Relaxed structures from a DFT study of Ti(CH3)2 adsorbed on Al-terminated Al3Ti(110)

They can include metastable forms and reference structures, such as a clean host or a free molecule. Learned potentials proposed many of the starting structures, and made any amorphous part.

A slab (Al66C2H6Ti19), relaxed in rev-vdW-DF2 with the first 48 atoms held:
93
Lattice="10.842 0 0 -2.7105 12.9145 0 0 0 25" pbc="T T F"
Al 1.355 2.152 6
Al 4.066 2.152 6
Al 6.776 2.152 6
Al 9.487 2.152 6
Al -1.355 6.457 6
Al 1.355 6.457 6
Al 4.066 6.457 6
Al 6.776 6.457 6
Al -1.355 10.762 6
Al 1.355 10.762 6
Al 4.066 10.762 6
Al 6.776 10.762 6
Al 0 0 7.355
Ti 2.711 0 7.355
Al 5.421 0 7.355
Ti 8.132 0 7.355
Ti 0 4.305 7.355
Al 2.71 4.305 7.355
Ti 5.421 4.305 7.355
Al 8.132 4.305 7.355
Al 0 8.61 7.355
Ti 2.711 8.61 7.355
Al 5.421 8.61 7.355
Ti 8.131 8.61 7.355
Al 1.355 2.152 8.71
Al 4.066 2.152 8.71
Al 6.776 2.152 8.71
Al 9.487 2.152 8.71
Al -1.355 6.457 8.71
Al 1.355 6.457 8.71
Al 4.066 6.457 8.71
Al 6.776 6.457 8.71
Al -1.355 10.762 8.71
Al 1.355 10.762 8.71
Al 4.066 10.762 8.71
Al 6.776 10.762 8.71
Ti 0 0 10.066
Al 2.711 0 10.066
Ti 5.421 0 10.066
Al 8.132 0 10.066
Al 0 4.305 10.066
Ti 2.71 4.305 10.066
Al 5.421 4.305 10.066
Ti 8.132 4.305 10.066
Ti 0 8.61 10.066
Al 2.711 8.61 10.066
Ti 5.421 8.61 10.066
Al 8.131 8.61 10.066
Al 6.774 2.146 11.412
Al 1.357 2.159 11.412
Al 4.066 2.152 11.406
Al 9.487 2.152 11.413
Al 1.35 6.446 11.414
Al 4.073 6.45 11.407
Al 9.479 6.449 11.383
Al 6.782 6.451 11.397
Al -1.362 10.768 11.397
Al 1.348 10.77 11.407
Al 4.071 10.774 11.414
Al 6.784 10.77 11.383
Ti 2.711 8.61 12.692
Ti -0.002 4.331 12.798
Ti 5.42 4.313 12.784
Ti 8.132 8.61 12.776
Ti 0.001 12.907 12.784
Ti 5.423 12.889 12.798
Al -0.004 8.587 12.918
Al 5.425 8.633 12.918
Al 0.006 0.02 12.953
Al 2.708 4.345 13.009
Al 8.126 4.285 12.953
Al 2.713 12.874 13.009
Al 9.456 6.447 14.014
Al 6.784 6.462 14.048
Al -1.362 10.757 14.048
Al 6.808 10.773 14.014
Al 6.774 2.139 14.067
Al 1.358 2.166 14.067
Al 4.066 2.152 14.054
Al 9.487 2.153 14.069
Al 4.103 6.464 14.083
Al 1.319 10.755 14.083
Al 1.347 6.487 14.204
Al 4.074 10.732 14.204
Ti 2.711 8.61 15.264
C 1.381 7.215 16.289
C 4.044 10.003 16.288
H 0.836 8.169 16.51
H 4.588 9.048 16.506
H 0.701 6.412 16.605
H 4.725 10.805 16.605
H 2.266 7.131 16.963
H 3.16 10.087 16.963

A slab (Al66C2H6Ti19), relaxed in rev-vdW-DF2 with the first 48 atoms held:
93
Lattice="10.842 0 0 -2.7105 12.9145 0 0 0 25" pbc="T T F"
Al 1.355 2.152 6
Al 4.066 2.152 6
Al 6.776 2.152 6
Al 9.487 2.152 6
Al -1.355 6.457 6
Al 1.355 6.457 6
Al 4.066 6.457 6
Al 6.776 6.457 6
Al -1.355 10.762 6
Al 1.355 10.762 6
Al 4.066 10.762 6
Al 6.776 10.762 6
Al 0 0 7.355
Ti 2.711 0 7.355
Al 5.421 0 7.355
Ti 8.132 0 7.355
Ti 0 4.305 7.355
Al 2.71 4.305 7.355
Ti 5.421 4.305 7.355
Al 8.132 4.305 7.355
Al 0 8.61 7.355
Ti 2.711 8.61 7.355
Al 5.421 8.61 7.355
Ti 8.131 8.61 7.355
Al 1.355 2.152 8.71
Al 4.066 2.152 8.71
Al 6.776 2.152 8.71
Al 9.487 2.152 8.71
Al -1.355 6.457 8.71
Al 1.355 6.457 8.71
Al 4.066 6.457 8.71
Al 6.776 6.457 8.71
Al -1.355 10.762 8.71
Al 1.355 10.762 8.71
Al 4.066 10.762 8.71
Al 6.776 10.762 8.71
Ti 0 0 10.066
Al 2.711 0 10.066
Ti 5.421 0 10.066
Al 8.132 0 10.066
Al 0 4.305 10.066
Ti 2.71 4.305 10.066
Al 5.421 4.305 10.066
Ti 8.132 4.305 10.066
Ti 0 8.61 10.066
Al 2.711 8.61 10.066
Ti 5.421 8.61 10.066
Al 8.131 8.61 10.066
Al 1.351 2.132 11.432
Al 4.078 2.132 11.41
Al 6.78 2.149 11.392
Al 9.483 2.156 11.392
Al 1.342 6.478 11.409
Al 4.069 6.478 11.432
Al 6.779 6.454 11.392
Al 9.482 6.461 11.392
Al -1.354 10.764 11.412
Al 1.355 10.762 11.405
Al 4.064 10.76 11.412
Al 6.776 10.762 11.415
Al 2.71 4.305 12.71
Ti 2.713 0 12.773
Ti 8.134 0.002 12.782
Ti 0.005 4.303 12.786
Ti 5.414 4.307 12.786
Ti 2.706 8.61 12.773
Ti 8.128 8.608 12.782
Al 8.131 4.305 12.937
Al 0.014 0.017 13.01
Al 5.416 0.001 12.974
Al 0.004 8.609 12.974
Al 5.406 8.593 13.011
Al 6.784 2.146 14.033
Al 9.48 2.162 14.021
Al 6.781 6.448 14.021
Al 9.478 6.465 14.033
Al 4.067 2.185 14.071
Al 1.352 6.426 14.07
Al -1.356 10.768 14.067
Al 1.354 10.763 14.056
Al 4.065 10.756 14.066
Al 6.776 10.762 14.066
Al 1.38 2.212 14.212
Al 4.04 6.398 14.212
Ti 2.708 4.305 15.294
C 1.488 2.893 16.38
C 3.927 5.718 16.38
H 0.873 2 16.575
H 4.541 6.613 16.575
H 0.87 3.759 16.717
H 4.548 4.854 16.715
H 2.377 2.78 17.045
H 3.039 5.829 17.047

A slab (Al66C2H6Ti19, net moment 1 μB), relaxed in rev-vdW-DF2 with the first 48 atoms held:
93
Lattice="10.842 0 0 -2.7105 12.9145 0 0 0 25" pbc="T T F"
Al 1.355 2.152 6
Al 4.066 2.152 6
Al 6.776 2.152 6
Al 9.487 2.152 6
Al -1.355 6.457 6
Al 1.355 6.457 6
Al 4.066 6.457 6
Al 6.776 6.457 6
Al -1.355 10.762 6
Al 1.355 10.762 6
Al 4.066 10.762 6
Al 6.776 10.762 6
Al 0 0 7.355
Ti 2.711 0 7.355
Al 5.421 0 7.355
Ti 8.132 0 7.355
Ti 0 4.305 7.355
Al 2.71 4.305 7.355
Ti 5.421 4.305 7.355
Al 8.132 4.305 7.355
Al 0 8.61 7.355
Ti 2.711 8.61 7.355
Al 5.421 8.61 7.355
Ti 8.131 8.61 7.355
Al 1.355 2.152 8.71
Al 4.066 2.152 8.71
Al 6.776 2.152 8.71
Al 9.487 2.152 8.71
Al -1.355 6.457 8.71
Al 1.355 6.457 8.71
Al 4.066 6.457 8.71
Al 6.776 6.457 8.71
Al -1.355 10.762 8.71
Al 1.355 10.762 8.71
Al 4.066 10.762 8.71
Al 6.776 10.762 8.71
Ti 0 0 10.066
Al 2.711 0 10.066
Ti 5.421 0 10.066
Al 8.132 0 10.066
Al 0 4.305 10.066
Ti 2.71 4.305 10.066
Al 5.421 4.305 10.066
Ti 8.132 4.305 10.066
Ti 0 8.61 10.066
Al 2.711 8.61 10.066
Ti 5.421 8.61 10.066
Al 8.131 8.61 10.066
Al 9.483 2.15 11.394
Al 1.354 2.171 11.408
Al 4.069 2.158 11.401
Al 6.781 2.157 11.4
Al 1.347 6.457 11.408
Al 4.055 6.455 11.408
Al 6.766 6.456 11.408
Al 9.478 6.461 11.407
Al -1.356 10.743 11.409
Al 1.358 10.756 11.399
Al 4.07 10.758 11.398
Al 6.773 10.765 11.396
Ti 2.7 0 12.739
Ti 8.129 -0.001 12.778
Ti -0.028 4.301 12.774
Ti 5.398 4.295 12.789
Ti 2.688 8.617 12.787
Ti 8.101 8.617 12.774
Al 5.441 0.002 12.876
Al 5.388 8.586 12.945
Al 2.694 4.283 12.974
Al 8.1 4.329 12.951
Al -0.017 8.63 12.978
Al -2.698 12.913 13.055
Al 9.422 2.189 14.027
Al 6.711 10.724 14.029
Al 1.347 10.821 14.05
Al 4.039 10.77 14.048
Al 4.058 2.095 14.052
Al 6.751 2.144 14.051
Al 1.326 6.444 14.059
Al 4.036 6.456 14.065
Al 6.752 6.46 14.065
Al 9.463 6.47 14.057
Al 1.273 2.282 14.184
Al -1.437 10.633 14.185
Ti 2.096 0 15.255
C 1.499 1.861 16.323
C -1.209 11.052 16.324
H 1.378 2.944 16.491
H -1.328 9.969 16.491
H 0.644 1.376 16.835
H -2.065 11.535 16.836
H 2.446 1.615 16.861
H -0.262 11.3 16.862

A slab (Al66C2H6Ti19), relaxed in rev-vdW-DF2 with the first 48 atoms held:
93
Lattice="10.842 0 0 -2.7105 12.9145 0 0 0 25" pbc="T T F"
Al 1.355 2.152 6
Al 4.066 2.152 6
Al 6.776 2.152 6
Al 9.487 2.152 6
Al -1.355 6.457 6
Al 1.355 6.457 6
Al 4.066 6.457 6
Al 6.776 6.457 6
Al -1.355 10.762 6
Al 1.355 10.762 6
Al 4.066 10.762 6
Al 6.776 10.762 6
Al 0 0 7.355
Ti 2.711 0 7.355
Al 5.421 0 7.355
Ti 8.132 0 7.355
Ti 0 4.305 7.355
Al 2.71 4.305 7.355
Ti 5.421 4.305 7.355
Al 8.132 4.305 7.355
Al 0 8.61 7.355
Ti 2.711 8.61 7.355
Al 5.421 8.61 7.355
Ti 8.131 8.61 7.355
Al 1.355 2.152 8.71
Al 4.066 2.152 8.71
Al 6.776 2.152 8.71
Al 9.487 2.152 8.71
Al -1.355 6.457 8.71
Al 1.355 6.457 8.71
Al 4.066 6.457 8.71
Al 6.776 6.457 8.71
Al -1.355 10.762 8.71
Al 1.355 10.762 8.71
Al 4.066 10.762 8.71
Al 6.776 10.762 8.71
Ti 0 0 10.066
Al 2.711 0 10.066
Ti 5.421 0 10.066
Al 8.132 0 10.066
Al 0 4.305 10.066
Ti 2.71 4.305 10.066
Al 5.421 4.305 10.066
Ti 8.132 4.305 10.066
Ti 0 8.61 10.066
Al 2.711 8.61 10.066
Ti 5.421 8.61 10.066
Al 8.131 8.61 10.066
Al 9.49 2.149 11.392
Al 1.351 2.156 11.392
Al 4.053 2.173 11.409
Al 6.781 2.173 11.432
Al -1.355 6.457 11.415
Al 1.357 6.46 11.412
Al 4.066 6.457 11.405
Al 6.774 6.455 11.412
Al 1.351 10.742 11.432
Al 4.079 10.742 11.409
Al -1.358 10.766 11.392
Al 6.78 10.758 11.391
Al 5.421 0 12.71
Ti 8.126 0.002 12.785
Ti -0.003 4.303 12.781
Ti 5.417 4.305 12.772
Ti 2.714 8.609 12.773
Ti 8.135 8.611 12.781
Ti 0.006 12.912 12.786
Al 0 0 12.938
Al 2.715 4.304 12.974
Al 8.117 4.288 13.01
Al 0.014 8.626 13.01
Al 5.417 8.61 12.974
Al 9.492 2.143 14.021
Al 1.347 2.159 14.033
Al -1.36 10.771 14.021
Al 6.785 10.755 14.033
Al 4.064 2.12 14.07
Al -1.355 6.457 14.066
Al 1.355 6.463 14.066
Al 4.066 6.457 14.056
Al 6.776 6.451 14.066
Al 4.069 10.795 14.07
Al 6.75 2.092 14.212
Al 1.382 10.822 14.211
Ti 5.421 0 15.294
C 6.648 1.412 16.38
C 1.487 11.505 16.378
H 7.263 2.308 16.561
H 0.873 10.612 16.576
H 7.274 0.55 16.712
H 0.867 12.372 16.709
H 2.374 11.396 17.048
H 5.769 1.525 17.058

A slab (Al66C2H6Ti19, net moment 1 μB), relaxed in rev-vdW-DF2 with the first 48 atoms held:
93
Lattice="10.842 0 0 -2.7105 12.9145 0 0 0 25" pbc="T T F"
Al 1.355 2.152 6
Al 4.066 2.152 6
Al 6.776 2.152 6
Al 9.487 2.152 6
Al -1.355 6.457 6
Al 1.355 6.457 6
Al 4.066 6.457 6
Al 6.776 6.457 6
Al -1.355 10.762 6
Al 1.355 10.762 6
Al 4.066 10.762 6
Al 6.776 10.762 6
Al 0 0 7.355
Ti 2.711 0 7.355
Al 5.421 0 7.355
Ti 8.132 0 7.355
Ti 0 4.305 7.355
Al 2.71 4.305 7.355
Ti 5.421 4.305 7.355
Al 8.132 4.305 7.355
Al 0 8.61 7.355
Ti 2.711 8.61 7.355
Al 5.421 8.61 7.355
Ti 8.131 8.61 7.355
Al 1.355 2.152 8.71
Al 4.066 2.152 8.71
Al 6.776 2.152 8.71
Al 9.487 2.152 8.71
Al -1.355 6.457 8.71
Al 1.355 6.457 8.71
Al 4.066 6.457 8.71
Al 6.776 6.457 8.71
Al -1.355 10.762 8.71
Al 1.355 10.762 8.71
Al 4.066 10.762 8.71
Al 6.776 10.762 8.71
Ti 0 0 10.066
Al 2.711 0 10.066
Ti 5.421 0 10.066
Al 8.132 0 10.066
Al 0 4.305 10.066
Ti 2.71 4.305 10.066
Al 5.421 4.305 10.066
Ti 8.132 4.305 10.066
Ti 0 8.61 10.066
Al 2.711 8.61 10.066
Ti 5.421 8.61 10.066
Al 8.131 8.61 10.066
Al 1.353 2.148 11.411
Al 9.487 2.149 11.409
Al 4.062 2.156 11.409
Al 6.777 2.157 11.406
Al 6.778 6.437 11.43
Al 9.483 6.439 11.428
Al 1.359 6.457 11.404
Al 4.062 6.459 11.406
Al -1.347 10.774 11.41
Al 1.359 10.768 11.369
Al 4.058 10.767 11.363
Al 6.766 10.777 11.407
Ti 8.124 8.647 12.701
Ti -0.004 4.305 12.787
Ti 5.417 4.309 12.787
Ti 2.706 8.612 12.776
Ti -0.003 12.891 12.791
Ti 5.413 12.895 12.783
Al 5.416 0.041 12.933
Al -0.004 8.611 12.917
Al 5.421 8.61 12.95
Al 2.705 4.29 12.965
Al 8.129 4.312 12.957
Al 8.129 12.862 13.032
Al 1.386 10.781 13.985
Al 4.017 10.782 13.971
Al 1.349 2.139 14.064
Al 4.057 2.143 14.068
Al 9.479 2.149 14.06
Al 6.779 2.156 14.062
Al 9.486 6.426 14.144
Al 1.355 6.461 14.061
Al 4.053 6.456 14.065
Al 6.763 6.405 14.155
Al -1.306 10.731 14.19
Al 6.709 10.781 14.193
Ti 8.07 8.702 15.182
H -0.045 9.653 16.224
C -1.104 9.953 16.22
C 6.574 10.022 16.248
H 5.577 10.472 16.37
H 6.377 8.943 16.503
H -1.197 10.893 16.79
H -1.603 9.189 16.877
H 7.213 10.461 17.031
